Relaxed crystal structures

Pd5AlI2 (I4/mmm), relaxed in rev-vdW-DF2:
{"group": "I4/mmm", "cell": {"a": 4.047, "c": 19.805}, "sites": [["Pd", "2a", 0, 0, 0], ["Pd", "8g", 0, 0.5, 0.0894], ["Al", "2b", 0, 0, 0.5], ["I", "4e", 0, 0, 0.1841]]}

Pd2Al3 (P-3m1), relaxed in rev-vdW-DF2:
{"group": "P-3m1", "cell": {"a": 4.222, "c": 5.195}, "sites": [["Al", "1a", 0, 0, 0], ["Al", "2d", "1/3", "2/3", 0.6457], ["Pd", "2d", "1/3", "2/3", 0.1584]]}

Pd2AlI (I4/mmm), relaxed in rev-vdW-DF2:
{"group": "I4/mmm", "cell": {"a": 4.265, "c": 18.691}, "sites": [["Al", "2a", 0, 0, 0], ["Pd", "8g", 0, 0.5, 0.0763], ["Al", "2b", 0, 0, 0.5], ["I", "4e", 0, 0, 0.181]]}

CuI (R-3m), relaxed in rev-vdW-DF2:
{"group": "R-3m", "cell": {"a": 4.13, "c": 21.508}, "sites": [["Cu", "6c", 0, 0, 0.365], ["I", "6c", 0, 0, 0.244]]}

AlI4 (P21), relaxed in rev-vdW-DF2:
{"group": "P2_1", "cell": {"a": 8.939, "b": 5.82, "c": 8.466, "beta": 101.65}, "sites": [["Al", "2a", 0.1267, 0, 0.8925], ["I", "2a", 0.1289, 0.2503, 0.157], ["I", "2a", 0.3571, 0.7509, -0.0313], ["I", "2a", 0.0979, 0.2461, 0.6473], ["I", "2a", 0.5398, 0.2191, 0.5059]]}

AlI5 (P63/mcm), relaxed in rev-vdW-DF2:
{"group": "P6_3/mcm", "cell": {"a": 9.638, "c": 6.328}, "sites": [["Al", "2b", 0, 0, 0], ["I", "6g", 0.231, 0, 0.25], ["I", "4d", "1/3", "2/3", 0]]}

Pd2Al (Pnma), relaxed in rev-vdW-DF2:
{"group": "Pnma", "cell": {"a": 5.446, "b": 4.074, "c": 7.824}, "sites": [["Pd", "4c", 0.0419, 0.25, 0.7112], ["Pd", "4c", 0.1652, 0.25, 0.0667], ["Al", "4c", 0.1967, 0.25, 0.3946]]}
